Relaxed structures: Sc2RuZn4

Films of Sc2RuZn4 with (100) faces were cut to different thicknesses. Each has the bulk's composition, and bare surfaces. The in-plane lattice was held at the bulk's, and all atoms relaxed.

The (100) surface of Sc2RuZn4 (P4/nmm), 6.7 Å film, relaxed in r2SCAN:
14
Lattice="6.7378 0 0 0 4.9321 0 0 0 18.9031" pbc="T T F"
Zn 2.038 2.778 6.439
Zn 4.7 2.778 6.439
Sc 0 0.1 7.485
Ru 0 2.554 7.889
Sc 3.369 1.206 8.223
Zn 2.124 3.677 8.988
Zn 4.613 3.677 8.988
Zn 1.245 1.255 9.915
Zn 5.493 1.255 9.915
Sc 0 3.726 10.68
Ru 3.369 2.378 11.015
Sc 3.369 4.832 11.418
Zn 1.331 2.154 12.465
Zn 5.407 2.154 12.465

The (100) surface of Sc2RuZn4 (P4/nmm), 6.7 Å film, relaxed in PBEsol:
14
Lattice="6.686 0 0 0 4.9084 0 0 0 18.9031" pbc="T T F"
Zn 2.027 2.816 6.464
Zn 4.659 2.816 6.464
Sc 0 0.114 7.495
Ru 0 2.546 7.918
Sc 3.343 1.204 8.217
Zn 2.105 3.673 8.998
Zn 4.581 3.673 8.998
Zn 1.238 1.235 9.905
Zn 5.448 1.235 9.905
Sc 0 3.704 10.686
Ru 3.343 2.362 10.986
Sc 3.343 4.795 11.408
Zn 1.316 2.092 12.44
Zn 5.37 2.092 12.44

The (100) surface of Sc2RuZn4 (P4/nmm), 10.0 Å film, relaxed in r2SCAN:
21
Lattice="6.7378 0 0 0 4.9321 0 0 0 22.2472" pbc="T T F"
Zn 2.048 2.97 6.402
Zn 4.69 2.97 6.402
Sc 0 0.222 7.517
Ru 0 2.66 7.833
Sc 3.369 1.318 8.093
Zn 2.062 3.776 9.01
Zn 4.676 3.776 9.01
Zn 1.248 1.455 9.846
Zn 5.49 1.455 9.846
Sc 3.369 0.101 11.124
Ru 3.369 2.551 11.124
Sc 0 3.831 11.124
Zn 1.248 1.455 12.401
Zn 5.49 1.455 12.401
Zn 2.062 3.776 13.238
Zn 4.676 3.776 13.238
Sc 3.369 1.318 14.154
Ru 0 2.66 14.414
Sc 0 0.222 14.73
Zn 2.048 2.97 15.845
Zn 4.69 2.97 15.845

The (100) surface of Sc2RuZn4 (P4/nmm), 10.0 Å film, relaxed in PBEsol:
21
Lattice="6.686 0 0 0 4.9084 0 0 0 22.2472" pbc="T T F"
Zn 2.039 3 6.445
Zn 4.647 3 6.445
Sc 0 0.216 7.545
Ru 0 2.641 7.867
Sc 3.343 1.294 8.093
Zn 2.044 3.752 9.036
Zn 4.642 3.752 9.036
Zn 1.244 1.43 9.853
Zn 5.442 1.43 9.853
Sc 3.343 0.095 11.124
Ru 3.343 2.534 11.124
Sc 0 3.797 11.124
Zn 1.244 1.43 12.394
Zn 5.442 1.43 12.394
Zn 2.044 3.752 13.211
Zn 4.642 3.752 13.211
Sc 3.343 1.294 14.154
Ru 0 2.641 14.38
Sc 0 0.216 14.702
Zn 2.039 3 15.802
Zn 4.647 3 15.802

The (100) surface of Sc2RuZn4 (P4/nmm), 13.4 Å film, relaxed in r2SCAN:
28
Lattice="6.7378 0 0 0 4.9321 0 0 0 25.5912" pbc="T T F"
Zn 2.046 2.873 6.387
Zn 4.692 2.873 6.387
Sc 0 0.118 7.51
Ru 0 2.559 7.817
Sc 3.369 1.237 8.094
Zn 2.061 3.68 8.995
Zn 4.676 3.68 8.995
Zn 1.244 1.353 9.842
Zn 5.494 1.353 9.842
Sc 3.369 0 11.12
Ru 3.369 2.456 11.081
Sc 0 3.735 11.093
Zn 1.287 1.344 12.404
Zn 5.451 1.344 12.404
Zn 2.082 3.588 13.187
Zn 4.656 3.588 13.187
Sc 0 0 14.471
Sc 3.369 1.197 14.499
Ru 0 2.476 14.511
Zn 2.125 3.579 15.749
Zn 4.613 3.579 15.749
Zn 1.308 1.252 16.596
Zn 5.43 1.252 16.596
Sc 0 3.695 17.497
Ru 3.369 2.373 17.774
Sc 3.369 4.814 18.081
Zn 1.323 2.059 19.205
Zn 5.415 2.059 19.205

The (100) surface of Sc2RuZn4 (P4/nmm), 13.4 Å film, relaxed in PBEsol:
28
Lattice="6.686 0 0 0 4.9084 0 0 0 25.5912" pbc="T T F"
Zn 2.036 2.907 6.442
Zn 4.65 2.907 6.442
Sc 0 0.117 7.545
Ru 0 2.543 7.865
Sc 3.343 1.218 8.107
Zn 2.044 3.662 9.032
Zn 4.642 3.662 9.032
Zn 1.24 1.331 9.861
Zn 5.446 1.331 9.861
Ru 3.343 2.445 11.096
Sc 0 3.708 11.1
Sc 3.343 4.908 11.132
Zn 1.282 1.331 12.411
Zn 5.404 1.331 12.411
Zn 2.061 3.578 13.18
Zn 4.625 3.578 13.18
Sc 0 0.001 14.459
Sc 3.343 1.201 14.491
Ru 0 2.464 14.495
Zn 2.103 3.577 15.73
Zn 4.583 3.577 15.73
Zn 1.299 1.246 16.559
Zn 5.387 1.246 16.559
Sc 0 3.691 17.484
Ru 3.343 2.365 17.727
Sc 3.343 4.791 18.046
Zn 1.307 2.001 19.149
Zn 5.379 2.001 19.149

The (100) surface of Sc2RuZn4 (P4/nmm), 16.7 Å film, relaxed in r2SCAN:
35
Lattice="6.7378 0 0 0 4.9321 0 0 0 28.9352" pbc="T T F"
Zn 2.045 2.922 6.367
Zn 4.693 2.922 6.367
Sc 0 0.178 7.496
Ru 0 2.615 7.803
Sc 3.369 1.295 8.079
Zn 2.06 3.738 8.981
Zn 4.677 3.738 8.981
Zn 1.244 1.411 9.826
Zn 5.494 1.411 9.826
Sc 3.369 0.059 11.102
Ru 3.369 2.518 11.07
Sc 0 3.787 11.09
Zn 1.289 1.403 12.387
Zn 5.449 1.403 12.387
Zn 2.085 3.653 13.179
Zn 4.653 3.653 13.179
Sc 0 0.062 14.468
Sc 3.369 1.264 14.468
Ru 0 2.53 14.468
Zn 2.085 3.653 15.756
Zn 4.653 3.653 15.756
Zn 1.289 1.403 16.548
Zn 5.449 1.403 16.548
Sc 3.369 0.059 17.833
Sc 0 3.787 17.845
Ru 3.369 2.518 17.865
Zn 1.244 1.411 19.109
Zn 5.494 1.411 19.109
Zn 2.06 3.738 19.954
Zn 4.677 3.738 19.954
Sc 3.369 1.295 20.856
Ru 0 2.615 21.132
Sc 0 0.178 21.439
Zn 2.045 2.922 22.568
Zn 4.693 2.922 22.568

The (100) surface of Sc2RuZn4 (P4/nmm), 16.7 Å film, relaxed in PBEsol:
35
Lattice="6.686 0 0 0 4.9084 0 0 0 28.9352" pbc="T T F"
Zn 2.036 2.953 6.438
Zn 4.65 2.953 6.438
Sc 0 0.174 7.546
Ru 0 2.598 7.864
Sc 3.343 1.273 8.106
Zn 2.043 3.717 9.033
Zn 4.643 3.717 9.033
Zn 1.24 1.388 9.859
Zn 5.446 1.388 9.859
Sc 3.343 0.057 11.127
Ru 3.343 2.504 11.1
Sc 0 3.758 11.113
Zn 1.282 1.387 12.407
Zn 5.404 1.387 12.407
Zn 2.065 3.64 13.186
Zn 4.621 3.64 13.186
Sc 0 0.058 14.468
Sc 3.343 1.262 14.468
Ru 0 2.515 14.468
Zn 2.065 3.64 15.749
Zn 4.621 3.64 15.749
Zn 1.282 1.387 16.528
Zn 5.404 1.387 16.528
Sc 3.343 0.057 17.808
Ru 3.343 2.504 17.835
Sc 0 3.758 17.822
Zn 1.24 1.388 19.076
Zn 5.446 1.388 19.076
Zn 2.043 3.717 19.902
Zn 4.643 3.717 19.902
Sc 3.343 1.273 20.829
Ru 0 2.598 21.071
Sc 0 0.174 21.389
Zn 2.036 2.953 22.497
Zn 4.65 2.953 22.497
